Relaxed surfaces of Sc4Si3Y3TeLi (P4/nmm)

Miller indices refer to the conventional cell with roughly a = 4.3 Å, c = 30.5 Å. A slab's termination, or an adsorbate's site, needn't be the most stable one. Unless it was free, the lattice is the bulk crystal's, which may come from another functional.

A (001) slab (2 Li, 8 Sc, 6 Si, 2 Te and 6 Y atoms, net moment 6.2 μB), relaxed in r2SCAN:
24
Lattice="4.2541 0 0 0 4.2541 0 0 0 43.3606" pbc="T T F"
Li 1.064 1.064 7.777
Te 3.191 3.191 8.035
Sc 3.191 1.064 10.217
Sc 1.064 3.191 10.217
Si 3.191 3.191 12.08
Y 1.064 1.064 12.87
Y 3.191 3.191 15.099
Si 1.064 1.064 15.883
Sc 3.191 1.064 17.834
Sc 1.064 3.191 17.834
Si 1.064 1.064 19.776
Y 3.191 3.191 20.565
Y 1.064 1.064 22.796
Si 3.191 3.191 23.585
Sc 3.191 1.064 25.527
Sc 1.064 3.191 25.527
Si 3.191 3.191 27.478
Y 1.064 1.064 28.262
Y 3.191 3.191 30.491
Si 1.064 1.064 31.28
Sc 3.191 1.064 33.144
Sc 1.064 3.191 33.144
Te 1.064 1.064 35.325
Li 3.191 3.191 35.584

A (100) slab (6 Li, 24 Sc, 18 Si, 6 Te and 18 Y atoms, net moment 20.9 μB), relaxed in r2SCAN:
72
Lattice="4.2541 0 0 0 30.5272 0 0 0 25.9352" pbc="T T F"
Sc 3.191 11.162 7.396
Sc 3.191 19.279 7.404
Sc 3.191 3.801 7.502
Te 1.064 13.372 7.465
Sc 3.191 26.695 7.606
Y 1.064 0.975 7.719
Y 1.064 6.598 7.703
Y 1.064 21.932 7.748
Si 1.064 9.493 7.88
Li 1.064 16.149 7.914
Si 1.064 24.806 7.997
Si 1.064 28.594 7.993
Li 3.191 13.894 9.425
Si 3.191 1.856 9.612
Si 3.191 5.782 9.603
Te 3.191 16.947 9.553
Sc 1.064 19.09 9.584
Si 3.191 20.98 9.649
Sc 1.064 3.81 9.659
Sc 1.064 11.445 9.754
Y 3.191 8.827 9.871
Y 3.191 24.032 9.949
Sc 1.064 26.692 9.919
Y 3.191 29.343 9.923
Sc 3.191 3.84 11.736
Y 1.064 1.096 11.84
Y 1.064 6.585 11.818
Li 1.064 16.479 11.83
Sc 3.191 19.056 11.788
Te 1.064 13.606 11.915
Y 1.064 21.689 11.87
Si 1.064 9.641 11.987
Sc 3.191 11.504 11.976
Si 1.064 24.736 12.09
Sc 3.191 26.678 12.128
Si 1.064 28.608 12.081
Sc 1.064 3.849 13.808
Si 3.191 5.791 13.845
Si 3.191 1.92 13.854
Si 3.191 20.886 13.948
Te 3.191 16.921 14.02
Sc 1.064 19.023 13.96
Y 3.191 8.838 14.065
Sc 1.064 11.472 14.148
Li 3.191 14.048 14.105
Y 3.191 23.943 14.117
Y 3.191 29.431 14.095
Sc 1.064 26.687 14.199
Y 1.064 1.185 16.012
Sc 3.191 3.835 16.016
Y 1.064 6.496 15.986
Y 1.064 21.7 16.064
Sc 3.191 19.082 16.181
Si 1.064 9.547 16.286
Si 1.064 24.745 16.332
Sc 3.191 26.717 16.276
Si 1.064 28.671 16.323
Sc 3.191 11.437 16.351
Te 1.064 13.58 16.382
Li 1.064 16.633 16.51
Si 3.191 1.933 17.942
Si 3.191 5.721 17.938
Li 3.191 14.378 18.021
Si 3.191 21.034 18.056
Y 3.191 8.595 18.187
Y 3.191 23.929 18.232
Y 3.191 29.552 18.217
Sc 1.064 3.832 18.33
Sc 1.064 26.726 18.433
Sc 1.064 11.248 18.531
Te 3.191 17.155 18.47
Sc 1.064 19.365 18.539

A (101) slab (6 Li, 24 Sc, 18 Si, 6 Te and 18 Y atoms, net moment 20.3 μB), relaxed in r2SCAN:
72
Lattice="4.2541 0 0 0 30.8222 0 0 0 28.997" pbc="T T F"
Sc 1.064 18.736 7.489
Y 3.191 21.298 8.148
Sc 1.064 26.007 8.673
Si 3.191 24.096 8.812
Te 1.064 16.219 9.205
Si 3.191 27.834 9.312
Y 3.191 30.749 9.415
Sc 1.064 2.756 9.59
Li 1.064 13.54 9.614
Sc 3.191 18.268 9.632
Si 1.064 20.123 9.938
Y 3.191 5.496 10.185
Sc 1.064 10.004 10.536
Y 1.064 23.068 10.643
Si 3.191 8.341 10.763
Te 3.191 12.305 10.787
Sc 3.191 25.698 10.973
Y 1.064 28.313 11.322
Si 1.064 0.536 11.411
Li 3.191 15.379 11.389
Sc 3.191 2.457 11.728
Sc 1.064 17.9 11.77
Si 1.064 4.418 11.944
Y 3.191 20.488 12.236
Y 1.064 7.39 12.645
Sc 3.191 10.036 12.883
Si 3.191 23.463 12.856
Li 1.064 12.55 13.14
Sc 1.064 25.377 13.158
Si 3.191 27.29 13.37
Y 3.191 30.299 13.523
Te 1.064 15.423 13.637
Sc 1.064 2.2 13.788
Sc 3.191 17.533 13.918
Y 3.191 4.907 14.24
Si 1.064 19.377 14.169
Si 3.191 7.922 14.828
Y 1.064 22.392 14.757
Sc 1.064 9.766 15.079
Sc 3.191 25.099 15.209
Te 3.191 11.876 15.36
Y 1.064 27.823 15.475
Si 1.064 0.009 15.627
Sc 3.191 1.923 15.839
Li 3.191 14.749 15.857
Si 1.064 3.836 16.141
Sc 1.064 17.263 16.114
Y 3.191 19.91 16.352
Y 1.064 6.812 16.761
Si 3.191 22.881 17.053
Sc 3.191 9.4 17.227
Sc 1.064 24.842 17.269
Li 1.064 11.92 17.608
Si 3.191 26.764 17.586
Y 3.191 29.809 17.675
Sc 1.064 1.601 18.024
Te 1.064 14.994 18.21
Si 1.064 18.958 18.234
Y 3.191 4.231 18.354
Sc 3.191 17.295 18.462
Y 1.064 21.803 18.812
Si 3.191 7.176 19.059
Sc 1.064 9.031 19.365
Li 3.191 13.759 19.383
Sc 3.191 24.543 19.407
Y 1.064 27.373 19.582
Si 1.064 30.288 19.686
Te 3.191 11.08 19.792
Si 1.064 3.204 20.185
Sc 3.191 1.292 20.324
Y 1.064 6.001 20.849
Sc 3.191 8.563 21.508

A (113) slab (8 Li, 32 Sc, 24 Si, 8 Te and 24 Y atoms, net moment 30.8 μB), relaxed in r2SCAN with the first 38 atoms held:
96
Lattice="6.0162 0 0 3.0081 31.8332 0 0 0 27.2167" pbc="T T F"
Sc 4.512 23.027 11.426
Sc 7.52 23.027 11.426
Y 6.016 17.843 11.462
Si 6.016 28.97 11.615
Te 3.008 9.215 12.048
Y 3.008 19.979 12.094
Li 6.016 9.617 12.167
Sc 1.504 14.873 12.153
Sc 4.512 14.873 12.153
Si 6.016 20.732 12.316
Si 3.008 0.868 12.718
Y 6.016 1.621 12.94
Sc 1.504 6.727 12.881
Sc 4.512 6.727 12.881
Li 3.008 11.983 12.867
Te 6.016 12.385 12.986
Si 6.016 24.463 13.419
Y 3.008 3.757 13.572
Y 3.008 25.222 13.644
Sc 4.512 30.406 13.608
Sc 7.52 30.406 13.608
Si 6.016 4.52 13.797
Si 6.016 16.227 14.122
Y 3.008 16.99 14.347
Sc 4.512 22.175 14.311
Sc 7.52 22.175 14.311
Y 6.016 27.359 14.275
Si 3.008 28.117 14.5
Te 6.016 8.362 14.933
Sc 1.504 14.021 15.038
Sc 4.512 14.021 15.038
Y 6.016 19.127 14.979
Li 3.008 8.765 15.052
Si 3.008 19.879 15.201
Si 6.016 0.016 15.603
Sc 1.504 5.874 15.766
Sc 4.512 5.874 15.766
Li 6.016 11.13 15.751
Sc 1.494 0.266 7.839
Sc 4.523 0.266 7.839
Si 6.016 26.171 7.814
Y 3.008 26.887 8.085
Si 6.016 17.988 8.437
Sc 4.537 23.931 8.518
Sc 7.495 23.931 8.518
Y 6.016 29.02 8.64
Y 3.008 18.71 8.743
Si 3.008 29.802 8.735
Te 6.016 9.95 9.058
Sc 4.566 15.821 9.164
Sc 7.467 15.821 9.164
Y 6.016 20.803 9.344
Li 3.008 10.529 9.365
Si 3.008 21.603 9.411
Si 6.016 1.716 9.829
Te 3.008 13.34 9.932
Sc 1.507 7.623 9.953
Sc 4.509 7.623 9.953
Li 6.016 12.691 9.999
Y 3.008 2.414 10.174
Si 3.008 25.301 10.554
Sc 4.501 31.249 10.734
Sc 7.531 31.249 10.734
Y 6.016 4.579 10.784
Y 6.016 26.057 10.802
Si 3.008 5.383 10.876
Si 3.008 17.08 11.216
Y 3.008 28.215 11.442
Y 3.008 0.779 15.762
Te 3.008 11.544 15.906
Si 3.008 23.587 16.323
Y 6.016 2.93 16.412
Y 6.016 24.389 16.414
Sc 4.563 29.507 16.618
Sc 7.469 29.507 16.618
Si 3.008 3.68 16.685
Si 3.008 15.379 17.04
Y 3.008 26.516 16.973
Y 6.016 16.185 17.13
Sc 4.535 21.271 17.228
Sc 7.497 21.271 17.228
Si 6.016 27.182 17.214
Y 3.008 18.318 17.683
Li 6.016 8.05 17.949
Te 3.008 7.427 17.973
Sc 1.507 13.145 17.979
Sc 4.51 13.145 17.979
Si 6.016 19.023 17.955
Si 6.016 31.185 18.35
Y 0 0.004 18.529
Li 3.008 10.23 18.569
Sc 1.455 4.95 18.72
Sc 4.562 4.95 18.72
Te 6.016 10.814 18.864
Y 3.008 2.056 19.189
Si 6.016 2.768 19.432

A (112) slab (8 Li, 32 Sc, 24 Si, 8 Te and 24 Y atoms, net moment 27 μB), relaxed in r2SCAN:
96
Lattice="6.0162 0 0 0 31.1144 0 0 0 27.868" pbc="T T F"
Si 0 20.32 7.659
Y 3.008 21.051 7.864
Y 0 23.154 8.339
Si 3.008 23.833 8.443
Sc 1.45 18.205 8.522
Sc 4.566 18.205 8.522
Sc 1.494 2.692 8.887
Sc 4.522 2.692 8.887
Te 0 12.264 9.027
Li 3.008 12.878 9.271
Si 3.008 27.978 9.298
Te 3.008 15.771 9.478
Y 0 28.657 9.49
Li 0 15.119 9.632
Y 3.008 30.825 9.927
Si 0 0.484 9.972
Sc 1.561 25.68 10.011
Sc 4.455 25.68 10.011
Sc 1.513 10.06 10.221
Sc 4.503 10.06 10.221
Si 3.008 19.616 10.47
Y 0 20.406 10.696
Si 0 4.273 10.765
Y 3.008 4.991 11.036
Y 3.008 22.617 11.137
Si 0 23.425 11.239
Y 0 7.188 11.456
Si 3.008 7.989 11.454
Sc 1.503 17.48 11.544
Sc 4.513 17.48 11.544
Sc 1.491 2.067 11.856
Sc 4.526 2.067 11.856
Li 0 12.337 11.958
Si 0 27.219 12.035
Te 3.008 11.896 12.107
Y 3.008 28.006 12.253
Li 3.008 14.709 12.602
Te 0 15.107 12.656
Y 0 30.203 12.766
Si 3.008 30.991 12.914
Sc 1.503 25.017 13.063
Sc 4.513 25.017 13.063
Sc 1.506 9.563 13.286
Sc 4.51 9.563 13.286
Si 0 19.01 13.432
Y 3.008 19.801 13.581
Si 3.008 3.667 13.704
Y 0 4.436 13.878
Y 0 22.026 13.99
Si 3.008 22.794 14.164
Y 3.008 6.661 14.287
Si 0 7.451 14.436
Sc 1.506 16.898 14.582
Sc 4.51 16.898 14.582
Sc 1.503 1.445 14.805
Sc 4.513 1.445 14.805
Si 3.008 26.585 14.954
Y 0 27.372 15.102
Te 0 11.354 15.212
Li 3.008 11.753 15.266
Y 3.008 29.57 15.615
Te 3.008 14.566 15.761
Si 0 30.357 15.833
Li 0 14.124 15.91
Sc 1.491 24.394 16.012
Sc 4.526 24.394 16.012
Sc 1.503 8.981 16.323
Sc 4.513 8.981 16.323
Si 3.008 18.472 16.414
Y 0 19.274 16.412
Si 0 3.036 16.629
Y 3.008 3.845 16.731
Y 3.008 21.47 16.832
Si 0 22.188 17.103
Y 0 6.055 17.172
Si 3.008 6.845 17.398
Sc 1.513 16.402 17.647
Sc 4.503 16.402 17.647
Sc 1.561 0.782 17.857
Sc 4.455 0.782 17.857
Si 0 25.978 17.896
Y 3.008 26.75 17.941
Li 0 11.343 18.236
Te 3.008 10.691 18.39
Y 0 28.918 18.378
Li 3.008 13.583 18.597
Si 3.008 29.597 18.57
Te 0 14.197 18.841
Sc 1.494 23.769 18.981
Sc 4.522 23.769 18.981
Sc 1.45 8.257 19.346
Sc 4.566 8.257 19.346
Si 3.008 2.629 19.425
Y 0 3.308 19.529
Y 3.008 5.41 20.004
Si 0 6.141 20.209

A (201) slab (10 Li, 40 Sc, 30 Si, 10 Te and 30 Y atoms, net moment 37 μB), relaxed in r2SCAN with the first 52 atoms held:
120
Lattice="4.2541 0 0 0 61.2025 0 0 0 27.5027" pbc="T T F"
Te 3.191 13.06 11.515
Li 1.064 44.08 11.544
Li 3.191 15.94 11.715
Te 1.064 46.96 11.744
Sc 1.064 18.503 11.894
Sc 3.191 49.104 11.894
Si 1.064 50.956 12.023
Y 3.191 21.149 12.078
Y 1.064 53.972 12.233
Si 3.191 24.154 12.288
Sc 1.064 26.098 12.423
Sc 3.191 56.699 12.423
Si 3.191 28.035 12.558
Y 1.064 59.426 12.613
Si 1.064 1.235 12.823
Y 3.191 31.047 12.768
Sc 3.191 3.173 12.958
Sc 1.064 33.774 12.958
Si 1.064 5.117 13.093
Y 3.191 36.501 13.148
Y 1.064 8.122 13.303
Si 3.191 39.517 13.358
Sc 3.191 10.768 13.487
Sc 1.064 41.369 13.487
Te 3.191 43.513 13.636
Li 1.064 13.331 13.666
Li 3.191 46.393 13.837
Te 1.064 16.211 13.866
Sc 3.191 18.355 14.016
Sc 1.064 48.956 14.016
Si 1.064 20.207 14.145
Y 3.191 51.602 14.2
Y 1.064 23.223 14.355
Si 3.191 54.607 14.409
Sc 3.191 25.95 14.545
Sc 1.064 56.552 14.545
Y 1.064 28.677 14.735
Si 3.191 58.489 14.68
Y 3.191 0.298 14.89
Si 1.064 31.689 14.945
Sc 1.064 3.025 15.08
Sc 3.191 33.626 15.08
Si 1.064 35.57 15.215
Y 3.191 5.752 15.27
Y 1.064 38.575 15.425
Si 3.191 8.768 15.48
Sc 1.064 10.62 15.609
Sc 3.191 41.221 15.609
Te 3.191 12.764 15.758
Li 1.064 43.784 15.788
Li 3.191 15.644 15.959
Te 1.064 46.664 15.988
Sc 1.064 19.019 7.501
Y 3.191 21.612 7.931
Sc 1.064 26.445 7.998
Si 3.191 24.499 8.244
Si 3.191 28.337 8.523
Y 3.191 31.27 8.624
Sc 1.064 34.065 8.655
Y 3.191 36.807 9.04
Sc 1.064 41.461 8.977
Si 3.191 39.725 9.295
Te 3.191 43.641 9.25
Te 1.064 16.667 9.419
Sc 3.191 18.728 9.698
Sc 1.064 49.376 9.695
Si 1.064 20.594 9.836
Li 3.191 46.343 9.966
Li 1.064 14.085 10.136
Y 3.191 51.993 10.109
Sc 1.064 56.871 10.141
Y 1.064 23.606 10.158
Sc 3.191 26.276 10.267
Si 3.191 54.923 10.378
Y 1.064 28.934 10.53
Si 1.064 31.973 10.624
Si 3.191 58.773 10.66
Y 3.191 0.54 10.794
Sc 1.064 3.323 10.8
Sc 3.191 33.906 10.821
Si 1.064 35.861 10.909
Y 3.191 6.051 11.2
Sc 1.064 10.687 11.172
Y 1.064 38.882 11.236
Sc 3.191 41.524 11.306
Si 3.191 9.017 11.402
Si 1.064 50.707 16.101
Sc 1.064 18.2 16.196
Y 3.191 20.842 16.266
Sc 3.191 49.038 16.33
Y 1.064 53.673 16.302
Si 3.191 23.863 16.593
Sc 1.064 25.818 16.682
Sc 3.191 56.401 16.703
Y 1.064 59.184 16.708
Si 1.064 0.951 16.843
Si 3.191 27.751 16.879
Y 3.191 30.79 16.972
Si 1.064 4.801 17.125
Sc 1.064 33.448 17.236
Y 3.191 36.118 17.344
Sc 3.191 2.853 17.362
Y 1.064 7.731 17.393
Li 3.191 45.64 17.366
Li 1.064 13.381 17.537
Si 3.191 39.13 17.667
Sc 3.191 10.348 17.808
Sc 1.064 40.996 17.805
Te 3.191 43.057 18.084
Si 1.064 19.999 18.208
Te 1.064 16.083 18.253
Sc 3.191 18.263 18.526
Y 1.064 22.917 18.462
Sc 3.191 25.659 18.848
Y 1.064 28.454 18.879
Si 1.064 31.387 18.979
Si 1.064 35.225 19.259
Sc 3.191 33.279 19.505
Y 1.064 38.112 19.572
Sc 3.191 40.705 20.002

A (102) slab (6 Li, 24 Sc, 18 Si, 6 Te and 18 Y atoms, net moment 20.8 μB), relaxed in r2SCAN:
72
Lattice="4.2541 0 0 0 31.6907 0 0 0 27.6007" pbc="T T F"
Sc 1.064 17.706 7.374
Sc 1.064 1.638 7.838
Y 3.191 20.173 8.337
Y 3.191 4.196 8.686
Te 1.064 14.992 8.788
Y 1.064 28.119 8.796
Li 1.064 12.276 8.952
Si 3.191 22.891 9.293
Sc 1.064 24.665 9.329
Sc 3.191 16.98 9.437
Si 1.064 30.936 9.393
Sc 1.064 8.653 9.492
Si 3.191 6.978 9.551
Sc 3.191 0.995 9.827
Te 3.191 10.915 9.982
Si 1.064 18.795 9.965
Si 3.191 26.722 10.109
Si 1.064 2.97 10.33
Li 3.191 13.918 10.869
Y 1.064 21.65 11.004
Y 3.191 29.602 11.229
Y 1.064 5.833 11.324
Sc 1.064 16.38 11.519
Sc 3.191 24.286 11.614
Sc 3.191 8.433 11.836
Sc 1.064 0.539 11.873
Li 1.064 10.905 12.34
Y 3.191 18.911 12.275
Y 1.064 26.9 12.396
Y 3.191 3.16 12.632
Te 1.064 13.708 13.105
Si 3.191 21.836 13.19
Si 1.064 29.791 13.433
Si 3.191 6.115 13.536
Sc 3.191 15.772 13.611
Sc 1.064 23.721 13.698
Sc 3.191 31.666 13.902
Sc 1.064 7.924 13.99
Si 1.064 17.581 14.065
Si 3.191 25.596 14.168
Si 1.064 1.86 14.411
Te 3.191 9.988 14.496
Y 1.064 20.536 14.969
Y 3.191 28.487 15.205
Y 1.064 4.785 15.326
Li 3.191 12.791 15.26
Sc 3.191 23.157 15.728
Sc 1.064 15.262 15.765
Sc 1.064 31.101 15.987
Sc 3.191 7.316 16.082
Y 3.191 17.863 16.277
Y 1.064 25.785 16.371
Y 3.191 2.046 16.597
Li 1.064 9.778 16.732
Si 3.191 20.726 17.271
Si 1.064 28.664 17.492
Si 3.191 4.901 17.636
Te 1.064 12.781 17.619
Sc 1.064 22.7 17.774
Si 1.064 16.718 18.05
Sc 3.191 15.043 18.109
Sc 1.064 6.716 18.164
Si 3.191 24.451 18.208
Si 1.064 0.804 18.308
Sc 3.191 30.722 18.272
Li 3.191 11.42 18.648
Te 3.191 8.704 18.813
Y 3.191 27.267 18.805
Y 1.064 19.5 18.915
Y 1.064 3.522 19.263
Sc 3.191 22.058 19.762
Sc 3.191 5.989 20.227

A (111) slab (8 Li, 32 Sc, 24 Si, 8 Te and 24 Y atoms, net moment 28.1 μB), relaxed in r2SCAN with the first 38 atoms held:
96
Lattice="6.0162 0 0 3.0081 30.6751 0 0 0 28.3649" pbc="T T F"
Sc 1.504 10.521 11.93
Sc 4.512 10.521 11.93
Si 3.008 27.747 12.116
Y 6.016 28.534 12.193
Y 6.016 0.076 12.412
Si 3.008 0.863 12.489
Sc 4.512 18.09 12.675
Sc 7.52 18.09 12.675
Si 3.008 4.736 12.871
Y 6.016 5.517 12.948
Y 3.008 7.734 13.166
Si 6.016 8.525 13.244
Sc 4.512 25.667 13.422
Sc 7.52 25.667 13.422
Te 6.016 12.512 13.637
Li 3.008 12.93 13.678
Li 6.016 15.385 13.92
Te 3.008 15.803 13.961
Sc 1.504 2.649 14.177
Sc 4.512 2.649 14.177
Si 3.008 19.79 14.354
Y 6.016 20.582 14.432
Y 3.008 22.798 14.651
Si 6.016 23.579 14.728
Sc 1.504 10.226 14.923
Sc 4.512 10.226 14.923
Si 6.016 27.452 15.109
Y 3.008 28.239 15.187
Y 6.016 30.456 15.405
Si 6.016 0.568 15.483
Sc 4.512 17.795 15.669
Sc 7.52 17.795 15.669
Si 6.016 4.441 15.865
Y 3.008 5.222 15.941
Y 6.016 7.439 16.16
Si 3.008 8.23 16.238
Sc 4.512 25.372 16.416
Sc 7.52 25.372 16.416
Te 6.016 12.931 7.524
Li 3.008 13.714 7.795
Te 3.008 16.578 7.884
Li 6.016 15.761 7.997
Sc 1.495 3.23 8.185
Sc 4.521 3.23 8.185
Sc 1.511 10.813 8.858
Sc 4.505 10.813 8.858
Si 6.016 28.066 9.257
Y 3.008 28.821 9.388
Y 3.008 0.353 9.548
Si 6.016 1.142 9.49
Sc 4.518 18.397 9.603
Sc 7.514 18.397 9.603
Si 6.016 5.02 9.872
Y 3.008 5.771 10.081
Si 3.008 8.813 10.212
Y 6.016 8.01 10.281
Sc 4.536 25.999 10.39
Sc 7.496 25.999 10.39
Li 6.016 13.231 10.461
Te 3.008 12.784 10.592
Li 3.008 15.716 10.708
Te 6.016 16.128 10.924
Sc 1.493 2.936 11.193
Sc 4.523 2.936 11.193
Si 6.016 20.094 11.321
Y 3.008 20.872 11.55
Si 3.008 23.894 11.708
Y 6.016 23.09 11.78
Li 6.016 12.666 16.648
Te 3.008 12.163 16.812
Li 3.008 15.084 16.897
Te 6.016 15.546 17.166
Sc 1.555 2.333 17.307
Sc 4.461 2.333 17.307
Si 6.016 19.502 17.353
Y 3.008 20.305 17.363
Y 6.016 22.54 17.581
Si 3.008 23.32 17.696
Sc 1.453 9.865 18.025
Sc 4.563 9.865 18.025
Si 3.008 27.151 18.118
Y 6.016 27.953 18.058
Y 3.008 30.142 18.214
Si 3.008 0.164 18.325
Si 3.008 4.3 18.72
Y 6.016 4.978 18.749
Sc 4.461 17.581 18.793
Sc 7.571 17.581 18.793
Y 3.008 7.125 19.012
Si 6.016 7.873 19.143
Sc 4.536 25.06 19.435
Sc 7.496 25.06 19.435
Si 3.008 19.348 20.247
Y 6.016 20.118 20.25
Y 3.008 22.247 20.415
Si 6.016 22.985 20.549

A (110) slab (8 Li, 32 Sc, 24 Si, 8 Te and 24 Y atoms, net moment 23.2 μB), relaxed in r2SCAN with the first 48 atoms held:
96
Lattice="6.0162 0 0 0 30.5272 0 0 0 25.8283" pbc="T T F"
Y 0 1.114 10.658
Si 3.008 1.905 10.658
Si 3.008 5.796 10.658
Y 0 6.581 10.658
Y 3.008 8.809 10.658
Si 0 9.604 10.658
Te 0 13.61 10.658
Li 3.008 14.03 10.658
Li 0 16.497 10.658
Te 3.008 16.917 10.658
Si 3.008 20.923 10.658
Y 0 21.719 10.658
Y 3.008 23.946 10.658
Si 0 24.731 10.658
Si 0 28.622 10.658
Y 3.008 29.413 10.658
Sc 1.504 3.847 12.162
Sc 4.512 3.847 12.162
Sc 1.504 11.461 12.162
Sc 4.512 11.461 12.162
Sc 1.504 19.067 12.162
Sc 4.512 19.067 12.162
Sc 1.504 26.68 12.162
Sc 4.512 26.68 12.162
Y 3.008 1.114 13.666
Si 0 1.905 13.666
Si 0 5.796 13.666
Y 3.008 6.581 13.666
Y 0 8.809 13.666
Si 3.008 9.604 13.666
Te 3.008 13.61 13.666
Li 0 14.03 13.666
Li 3.008 16.497 13.666
Te 0 16.917 13.666
Si 0 20.923 13.666
Y 3.008 21.719 13.666
Y 0 23.946 13.666
Si 3.008 24.731 13.666
Si 3.008 28.622 13.666
Y 0 29.413 13.666
Sc 1.504 3.847 15.17
Sc 4.512 3.847 15.17
Sc 1.504 11.461 15.17
Sc 4.512 11.461 15.17
Sc 1.504 19.067 15.17
Sc 4.512 19.067 15.17
Sc 1.504 26.68 15.17
Sc 4.512 26.68 15.17
Te 3.008 13.56 7.633
Te 0 16.967 7.633
Y 3.008 1.115 7.793
Si 0 1.753 7.815
Si 0 5.93 7.817
Y 3.008 6.552 7.804
Y 0 8.759 7.778
Si 3.008 9.438 7.803
Li 0 14.264 7.806
Li 3.008 16.263 7.806
Si 0 21.09 7.803
Y 3.008 21.768 7.778
Y 0 23.976 7.804
Si 3.008 24.598 7.817
Si 3.008 28.775 7.815
Y 0 29.412 7.793
Sc 1.463 3.834 9.016
Sc 4.553 3.834 9.016
Sc 1.551 11.461 9.017
Sc 4.465 11.461 9.017
Sc 1.457 19.067 9.017
Sc 4.559 19.067 9.017
Sc 1.545 26.693 9.016
Sc 4.471 26.693 9.016
Y 0 1.124 16.543
Y 3.008 29.403 16.543
Y 0 6.547 16.555
Y 3.008 8.778 16.555
Si 0 9.56 16.649
Li 3.008 14.052 16.592
Li 0 16.475 16.592
Si 3.008 20.967 16.649
Y 0 21.749 16.555
Y 3.008 23.98 16.555
Si 3.008 1.899 16.682
Si 3.008 5.775 16.686
Si 0 24.752 16.686
Si 0 28.628 16.682
Te 0 13.549 16.892
Te 3.008 16.978 16.892
Sc 1.516 3.84 18.193
Sc 4.5 3.84 18.193
Sc 1.494 11.313 18.236
Sc 4.522 11.313 18.236
Sc 1.514 19.214 18.236
Sc 4.502 19.214 18.236
Sc 1.492 26.687 18.193
Sc 4.524 26.687 18.193
